Relaxed point defects in HgCd2F6 (Immm)

Each is one defect in a periodic cell, named by the atoms that it adds and removes. Nearby atoms may have rearranged, and its site needn't be the most stable one. Unless it was free, the lattice is the bulk crystal's, which may come from another functional.

One interstitial H atom (Cd18F54HHg9, charge +1), loosely relaxed in r2SCAN+rVV10:
82
Lattice="0 -11.4851 0 -11.4859 0 0 -5.743 -5.7426 -8.1375" pbc="T T T"
Cd -13.396 -13.422 -8.131
Cd -9.56 -13.418 -8.118
Cd -13.378 -9.566 -8.112
Cd -5.739 -9.605 -8.127
Hg -13.344 -5.743 -8.124
H -6.578 -16.15 -6.767
F -5.779 -15.369 -6.776
F -15.367 -13.494 -6.799
F -11.485 -13.436 -6.817
F -13.409 -11.483 -6.814
F -9.548 -11.49 -6.847
F -5.742 -11.504 -6.825
F -15.33 -9.526 -6.776
F -11.42 -9.475 -6.803
F -7.652 -9.516 -6.795
F -5.772 -7.655 -6.822
F -9.44 -7.556 -6.764
F -15.348 -5.734 -6.794
F -13.411 -15.291 -6.749
F -9.562 -15.296 -6.688
F -7.627 -13.479 -6.739
F -13.393 -7.684 -6.726
F -11.458 -5.743 -6.717
F -7.381 -5.471 -6.703
Cd -11.528 -15.291 -5.418
Hg -11.492 -11.462 -5.438
Hg -3.834 -11.486 -5.409
Hg -7.653 -11.447 -5.427
Cd -15.307 -7.666 -5.425
Cd -7.622 -7.663 -5.399
Cd -11.473 -7.647 -5.4
Cd -15.293 -3.825 -5.399
Cd -7.827 -3.67 -5.2
F -11.509 -13.393 -4.077
F -9.587 -11.459 -4.065
F -13.407 -7.682 -4.066
F -9.56 -7.69 -4.107
F -5.738 -7.657 -4.12
F -11.488 -5.742 -4.098
F -7.711 -5.71 -4.14
F -3.854 -5.728 -4.15
F -13.404 -3.806 -4.082
F -5.799 -3.764 -4.142
F -3.844 -13.449 -4.038
F -13.426 -11.477 -3.989
F -5.738 -11.483 -4.029
F -11.494 -9.522 -4.029
F -7.628 -9.517 -4.029
F -3.832 -9.516 -4.009
F -9.686 -3.778 -3.998
F -7.674 -13.336 -3.944
Cd -13.386 -9.565 -2.698
Cd -9.545 -9.536 -2.74
Cd -5.728 -9.548 -2.705
Hg -9.578 -5.768 -2.671
Hg -1.929 -5.759 -2.707
Hg -5.748 -5.739 -2.717
Cd -9.572 -1.926 -2.706
Cd -5.725 -1.913 -2.678
Cd -1.941 -1.946 -2.733
F -9.427 -11.492 -1.508
F -11.477 -2.095 -1.48
F -5.727 -11.463 -1.416
F -7.648 -9.524 -1.365
F -3.823 -1.936 -1.362
F -1.856 -11.538 -1.348
F -11.442 -9.601 -1.347
F -3.782 -9.568 -1.332
F -9.579 -7.702 -1.322
F -5.709 -7.707 -1.341
F -1.891 -7.726 -1.293
F -11.499 -5.751 -1.306
F -7.633 -5.767 -1.303
F -3.819 -5.765 -1.32
F -9.533 -3.816 -1.294
F -5.722 -3.812 -1.344
F -1.926 -3.812 -1.329
F -7.631 -1.968 -1.329
Hg -11.305 -0.188 -0.247
Hg -3.817 -11.458 -0.004
Cd -11.489 -7.659 -0.016
Cd -3.803 -3.81 -0.006

One interstitial H atom (Cd18F54HHg9, charge -1), loosely relaxed in r2SCAN+rVV10:
82
Lattice="0 -11.4851 0 -11.4859 0 0 -5.743 -5.7426 -8.1375" pbc="T T T"
Cd -9.585 -13.408 -8.111
Cd -5.735 -13.373 -8.124
Cd -9.608 -9.567 -8.131
Hg -9.592 -5.732 -8.107
Hg -5.765 -5.735 -8.125
F -13.086 -11.519 -7.127
F -15.357 -9.225 -7.068
F -13.424 -15.293 -6.77
F -5.727 -15.241 -6.76
F -11.469 -13.501 -6.798
F -15.299 -13.394 -6.792
F -7.644 -13.399 -6.802
F -9.591 -11.485 -6.81
F -5.709 -11.449 -6.823
F -11.472 -9.479 -6.81
F -7.689 -9.534 -6.817
F -9.57 -7.671 -6.76
F -13.365 -7.644 -6.758
F -9.546 -15.265 -6.728
F -5.828 -7.646 -6.748
F -15.343 -5.737 -6.729
F -11.493 -5.721 -6.736
F -7.665 -5.701 -6.708
Cd -15.312 -15.272 -5.426
Cd -11.479 -15.312 -5.428
Cd -7.643 -15.273 -5.428
Hg -11.527 -11.479 -5.425
Hg -7.631 -11.457 -5.427
Hg -15.168 -11.413 -5.435
H -14.055 -10.201 -5.401
Cd -3.852 -7.665 -5.429
Cd -11.484 -7.645 -5.428
Cd -7.684 -7.639 -5.427
F -11.466 -13.506 -4.058
F -7.644 -13.398 -4.054
F -3.808 -13.398 -4.056
F -9.569 -7.671 -4.094
F -13.365 -7.645 -4.102
F -5.829 -7.645 -4.107
F -11.488 -5.721 -4.12
F -7.662 -5.701 -4.145
F -3.853 -5.737 -4.129
F -13.422 -3.811 -4.086
F -9.543 -3.781 -4.125
F -5.728 -3.756 -4.098
F -9.592 -11.486 -4.043
F -5.713 -11.449 -4.032
F -11.47 -9.475 -4.048
F -7.689 -9.532 -4.04
F -3.873 -9.218 -3.782
F -13.072 -11.519 -3.723
Cd -9.585 -13.409 -2.746
Cd -5.731 -13.372 -2.734
Cd -9.609 -9.565 -2.727
Cd -5.776 -9.548 -2.693
Cd -1.924 -9.546 -2.677
Hg -1.945 -5.761 -2.716
Hg -9.591 -5.733 -2.748
Hg -5.76 -5.735 -2.732
Cd -1.915 -1.954 -2.678
F -9.597 -11.484 -1.418
F -5.774 -11.485 -1.4
F -7.686 -9.555 -1.389
F -11.504 -9.526 -1.364
F -7.695 -5.749 -1.431
F -9.588 -3.809 -1.44
F -5.76 -3.782 -1.356
F -3.846 -1.966 -1.379
F -11.493 -1.948 -1.381
F -7.673 -1.945 -1.407
F -1.955 -11.491 -1.283
F -3.845 -9.552 -1.275
F -9.589 -7.708 -1.334
F -5.751 -7.691 -1.336
F -1.93 -7.688 -1.314
F -11.517 -5.743 -1.318
F -3.854 -5.743 -1.301
F -1.94 -3.812 -1.331
Cd -7.659 -7.699 -0.041
Cd -7.666 -3.8 -0.044
Cd -0.031 -3.805 -0.026
Hg -7.689 -0.017 -0.005

One interstitial H atom (Cd18F54HHg9, charge +1), relaxed in HSE06:
82
Lattice="0 -11.4851 0 -11.4859 0 0 -5.743 -5.7426 -8.1375" pbc="T T T"
Cd -13.393 -13.418 -8.135
Cd -9.561 -13.414 -8.12
Cd -13.381 -9.563 -8.117
Cd -5.739 -9.604 -8.126
Hg -13.351 -5.745 -8.125
H -6.549 -16.153 -6.754
F -5.784 -15.357 -6.767
F -13.409 -15.294 -6.75
F -15.367 -13.489 -6.796
F -11.482 -13.438 -6.819
F -13.402 -11.482 -6.809
F -9.549 -11.492 -6.841
F -5.742 -11.5 -6.819
F -15.33 -9.53 -6.771
F -11.421 -9.484 -6.798
F -7.654 -9.527 -6.79
F -5.779 -7.653 -6.823
F -9.434 -7.547 -6.768
F -15.353 -5.731 -6.802
F -9.561 -15.307 -6.693
F -7.627 -13.476 -6.734
F -13.398 -7.679 -6.728
F -11.467 -5.747 -6.729
F -7.382 -5.458 -6.722
Cd -11.523 -15.298 -5.419
Hg -11.487 -11.468 -5.434
Hg -7.654 -11.451 -5.425
Hg -3.832 -11.482 -5.411
Cd -15.31 -7.662 -5.425
Cd -7.625 -7.668 -5.398
Cd -11.477 -7.648 -5.405
Cd -15.285 -3.825 -5.395
Cd -7.83 -3.67 -5.191
F -11.509 -13.393 -4.083
F -9.587 -11.46 -4.07
F -13.41 -7.675 -4.059
F -9.563 -7.688 -4.102
F -5.743 -7.651 -4.117
F -11.487 -5.747 -4.095
F -7.71 -5.712 -4.139
F -3.852 -5.726 -4.141
F -13.401 -3.809 -4.076
F -5.796 -3.767 -4.131
F -3.838 -13.442 -4.045
F -13.424 -11.474 -3.999
F -5.734 -11.484 -4.039
F -11.495 -9.525 -4.03
F -7.633 -9.524 -4.033
F -3.835 -9.517 -4.014
F -9.681 -3.78 -3.995
F -7.676 -13.336 -3.949
Cd -13.387 -9.567 -2.7
Cd -5.731 -9.553 -2.708
Cd -9.548 -9.54 -2.738
Hg -9.579 -5.766 -2.675
Hg -1.924 -5.757 -2.705
Hg -5.745 -5.737 -2.714
Cd -9.566 -1.928 -2.706
Cd -5.724 -1.913 -2.682
Cd -1.938 -1.944 -2.735
F -9.44 -11.498 -1.498
F -11.469 -2.084 -1.475
F -5.732 -11.466 -1.411
F -7.648 -9.528 -1.36
F -5.71 -7.702 -1.351
F -3.825 -1.938 -1.363
F -1.86 -11.54 -1.342
F -11.444 -9.604 -1.333
F -3.785 -9.569 -1.331
F -9.578 -7.696 -1.328
F -1.891 -7.725 -1.294
F -7.635 -5.767 -1.313
F -3.813 -5.765 -1.329
F -11.497 -5.748 -1.312
F -9.534 -3.826 -1.296
F -5.722 -3.817 -1.346
F -1.926 -3.813 -1.329
F -7.626 -1.963 -1.327
Hg -11.309 -0.19 -0.243
Hg -3.828 -11.461 -0.011
Cd -11.487 -7.645 -0.018
Cd -3.805 -3.814 -0.004

One interstitial H atom (Cd18F54HHg9, charge -1), relaxed in HSE06:
82
Lattice="0 -11.4851 0 -11.4859 0 0 -5.743 -5.7426 -8.1375" pbc="T T T"
Cd -9.585 -13.406 -8.118
Cd -5.734 -13.38 -8.126
Cd -9.603 -9.566 -8.132
Hg -9.591 -5.734 -8.105
Hg -5.762 -5.733 -8.125
F -13.068 -11.524 -7.141
F -15.366 -9.217 -7.073
F -13.425 -15.295 -6.772
F -5.728 -15.245 -6.761
F -11.46 -13.501 -6.798
F -15.299 -13.396 -6.796
F -7.645 -13.394 -6.801
F -9.597 -11.484 -6.809
F -5.722 -11.455 -6.819
F -11.463 -9.475 -6.811
F -7.688 -9.542 -6.811
F -9.568 -7.662 -6.762
F -13.364 -7.63 -6.76
F -5.836 -7.636 -6.752
F -9.546 -15.267 -6.732
F -15.341 -5.738 -6.738
F -11.485 -5.715 -6.74
F -7.662 -5.697 -6.711
Cd -15.314 -15.274 -5.427
Cd -11.477 -15.305 -5.427
Cd -7.647 -15.274 -5.427
Hg -11.539 -11.476 -5.428
Hg -7.643 -11.463 -5.427
Hg -15.189 -11.409 -5.433
H -14.039 -10.254 -5.413
Cd -3.853 -7.665 -5.428
Cd -11.486 -7.646 -5.429
Cd -7.685 -7.636 -5.428
F -11.459 -13.504 -4.058
F -7.646 -13.394 -4.053
F -3.809 -13.4 -4.052
F -11.462 -9.472 -4.05
F -9.565 -7.663 -4.092
F -13.363 -7.631 -4.098
F -5.835 -7.634 -4.104
F -11.481 -5.716 -4.114
F -7.66 -5.697 -4.142
F -3.851 -5.736 -4.119
F -13.423 -3.811 -4.085
F -9.542 -3.783 -4.121
F -5.729 -3.759 -4.097
F -9.599 -11.485 -4.047
F -5.727 -11.456 -4.037
F -7.689 -9.541 -4.047
F -3.882 -9.212 -3.779
F -13.056 -11.524 -3.709
Cd -9.585 -13.406 -2.738
Cd -5.732 -13.379 -2.73
Cd -9.604 -9.566 -2.725
Cd -5.776 -9.55 -2.696
Cd -1.93 -9.549 -2.684
Hg -1.936 -5.754 -2.718
Hg -9.589 -5.735 -2.75
Hg -5.759 -5.734 -2.732
Cd -1.914 -1.952 -2.677
F -7.695 -5.747 -1.451
F -9.591 -11.481 -1.406
F -5.773 -11.487 -1.397
F -7.682 -9.558 -1.385
F -11.508 -9.535 -1.364
F -9.591 -3.814 -1.448
F -5.764 -3.792 -1.356
F -3.848 -1.963 -1.376
F -11.497 -1.945 -1.375
F -7.672 -1.939 -1.395
F -1.955 -11.49 -1.264
F -3.848 -9.556 -1.268
F -9.59 -7.706 -1.337
F -5.755 -7.689 -1.341
F -1.93 -7.683 -1.324
F -11.517 -5.746 -1.319
F -3.849 -5.74 -1.313
F -1.939 -3.815 -1.335
Cd -7.657 -7.696 -0.041
Cd -7.672 -3.805 -0.035
Cd -0.032 -3.807 -0.023
Hg -7.681 -0.01 -0.001

One interstitial H atom (Cd18F54HHg9, atomic moments summing to 0.6 μB), relaxed in HSE06:
82
Lattice="0 -11.4851 0 -11.4859 0 0 -5.743 -5.7426 -8.1375" pbc="T T T"
Cd -9.562 -13.412 -8.124
Cd -13.377 -9.567 -8.117
Cd -5.737 -9.608 -8.126
Hg -13.348 -5.741 -8.121
H -6.574 -16.186 -6.76
F -5.816 -15.385 -6.76
F -15.385 -13.509 -6.798
F -11.475 -13.443 -6.82
F -13.411 -11.497 -6.818
F -9.55 -11.492 -6.843
F -5.741 -11.501 -6.823
F -15.321 -9.531 -6.779
F -11.429 -9.489 -6.803
F -7.65 -9.52 -6.797
F -5.764 -7.671 -6.814
F -9.451 -7.573 -6.761
F -15.342 -5.725 -6.788
F -13.406 -15.282 -6.749
F -9.551 -15.303 -6.694
F -7.622 -13.475 -6.739
F -13.395 -7.687 -6.727
F -11.46 -5.742 -6.728
F -7.396 -5.5 -6.718
Cd -11.519 -15.297 -5.424
Hg -11.488 -11.468 -5.441
Hg -3.83 -11.486 -5.415
Hg -7.654 -11.448 -5.429
Cd -15.307 -7.663 -5.425
Cd -7.626 -7.667 -5.403
Cd -11.472 -7.649 -5.41
Cd -15.285 -3.83 -5.395
Cd -7.824 -3.668 -5.197
F -11.508 -13.397 -4.083
F -9.587 -11.459 -4.069
F -13.407 -7.677 -4.063
F -9.558 -7.685 -4.102
F -5.743 -7.656 -4.118
F -11.487 -5.746 -4.102
F -7.703 -5.707 -4.146
F -3.854 -5.728 -4.139
F -13.399 -3.805 -4.079
F -5.791 -3.755 -4.134
F -3.835 -13.445 -4.046
F -13.416 -11.472 -4.004
F -5.731 -11.482 -4.035
F -11.491 -9.517 -4.032
F -7.631 -9.522 -4.036
F -3.833 -9.516 -4.021
F -9.676 -3.774 -4.001
F -7.672 -13.338 -3.95
Cd -13.388 -9.566 -2.703
Cd -9.545 -9.534 -2.739
Cd -5.727 -9.549 -2.708
Hg -9.576 -5.766 -2.677
Hg -1.924 -5.756 -2.706
Hg -5.742 -5.737 -2.71
Cd -9.563 -1.926 -2.71
Cd -5.72 -1.91 -2.68
Cd -1.938 -1.94 -2.737
F -9.423 -11.493 -1.509
F -11.471 -2.098 -1.486
F -5.733 -11.466 -1.414
F -1.866 -11.533 -1.357
F -7.643 -9.518 -1.367
F -3.822 -1.941 -1.367
F -11.44 -9.586 -1.342
F -3.789 -9.554 -1.342
F -9.575 -7.696 -1.323
F -5.714 -7.7 -1.347
F -1.893 -7.726 -1.294
F -7.634 -5.76 -1.312
F -3.81 -5.761 -1.324
F -11.494 -5.748 -1.311
F -9.533 -3.821 -1.297
F -5.72 -3.811 -1.346
F -1.927 -3.809 -1.327
F -7.625 -1.97 -1.331
Hg -11.299 -0.195 -0.256
Hg -3.823 -11.462 -0.013
Cd -11.489 -7.65 -0.02
Cd -7.648 -7.675 0.001
Cd -3.808 -3.815 -0.003
